Relaxed structures: Fd-3m Ti2C(100) on Fm-3m KCl(100)

1 cell of Ti2C(100) on 2 of KCl(100), with [01-1] along [001]; the film is strained by +2.5% and +2.5% in the plane and −3.6% along its normal. The learned potential PET-MAD placed the film on the substrate, for up to three pairs of terminations. DFT then relaxed up to 6 Å on each side of the interface, with the rest of the substrate held and the rest of the film rigid, and the same atoms of each slab alone.

The interface (12 C, 12 Cl, 12 K and 24 Ti atoms), relaxed in r2SCAN+rVV10:
60
Lattice="4.4126 4.4126 0 -4.4126 4.4126 0 0 0 43.2" pbc="T T F"
Cl -0.002 0.002 7.276
K -2.207 2.208 7.301
K 2.205 2.208 7.301
Cl -0.002 4.414 7.276
Cl -2.204 2.209 10.394
Cl 2.209 2.209 10.394
K -4.405 4.418 10.393
K 0.007 4.418 10.393
Cl 0 0 13.518
K -2.206 2.206 13.518
K 2.206 2.206 13.518
Cl 0 4.413 13.518
K 0 0 16.638
Cl -2.206 2.206 16.638
Cl 2.206 2.206 16.638
K 0 4.413 16.638
K -2.247 2.256 19.745
Cl 0.03 4.392 19.705
K -2.174 6.598 19.75
Cl -0.04 0.051 19.763
K 0.134 4.302 22.724
K -0.113 0.143 22.88
Cl -2.331 2.361 22.87
Cl -2.07 6.516 22.866
C -0.054 2.274 25.543
C 2.185 4.511 25.543
Ti -2.115 2.159 25.556
Ti 2.065 2.392 25.602
Ti 0.054 4.404 25.765
Ti -0.14 0.186 25.991
C 2.166 2.292 27.711
Ti 0.054 2.351 27.724
Ti 2.108 4.405 27.724
Ti -2.149 4.587 27.705
Ti -0.128 6.608 27.704
C -0.021 4.479 27.753
Ti -2.336 2.382 29.787
Ti -4.354 4.401 29.766
C -2.238 4.493 29.791
Ti -0.12 4.579 29.811
Ti -2.152 6.611 29.796
C -0.034 6.697 29.791
Ti -0.124 2.203 31.81
Ti 2.258 4.585 31.81
C -0.034 0.081 31.856
C -2.245 2.291 31.856
Ti -2.332 4.406 31.88
Ti 0.051 6.791 31.879
Ti 2.086 2.371 33.819
Ti 0.044 4.412 33.82
Ti -0.128 0.176 33.928
Ti -2.153 2.197 33.928
C -0.027 2.297 33.884
C 2.161 4.486 33.882
Ti -2.138 4.603 35.722
Ti -0.142 6.599 35.716
Ti 0.062 2.388 35.916
Ti 2.07 4.395 35.914
C 2.175 2.283 36.015
C -0.043 4.501 36.015

The strained slab of Fd-3m Ti2C(100) alone (12 C and 24 Ti atoms), relaxed in r2SCAN+rVV10:
36
Lattice="4.4126 4.4126 0 -4.4126 4.4126 0 0 0 24" pbc="T T F"
C -0.056 2.287 6.728
C 2.184 4.527 6.728
Ti 2.068 2.404 6.855
Ti 0.061 4.411 6.855
Ti -0.153 0.212 6.971
Ti -2.131 2.19 6.97
C 2.157 2.314 8.895
Ti 0.036 2.379 8.897
Ti 2.093 4.436 8.896
C -0.029 4.5 8.895
Ti -2.153 4.603 8.867
Ti -0.132 6.624 8.866
Ti -2.339 2.398 10.942
Ti -4.357 4.416 10.942
C -2.243 4.512 10.954
Ti -0.126 4.598 10.967
Ti -2.158 6.629 10.967
C -0.041 6.715 10.954
C -0.036 0.095 13.019
Ti -0.126 2.217 12.973
C -2.247 2.305 13.019
Ti -2.334 4.421 13.044
Ti 2.256 4.6 12.973
Ti 0.049 6.806 13.043
C -0.029 2.312 15.047
Ti 2.084 2.385 14.982
Ti 0.042 4.426 14.983
C 2.159 4.5 15.045
Ti -0.13 0.19 15.091
Ti -2.155 2.212 15.091
Ti -2.14 4.617 16.885
Ti -0.144 6.613 16.88
Ti 0.06 2.402 17.08
Ti 2.068 4.409 17.078
C 2.173 2.297 17.178
C -0.045 4.516 17.178
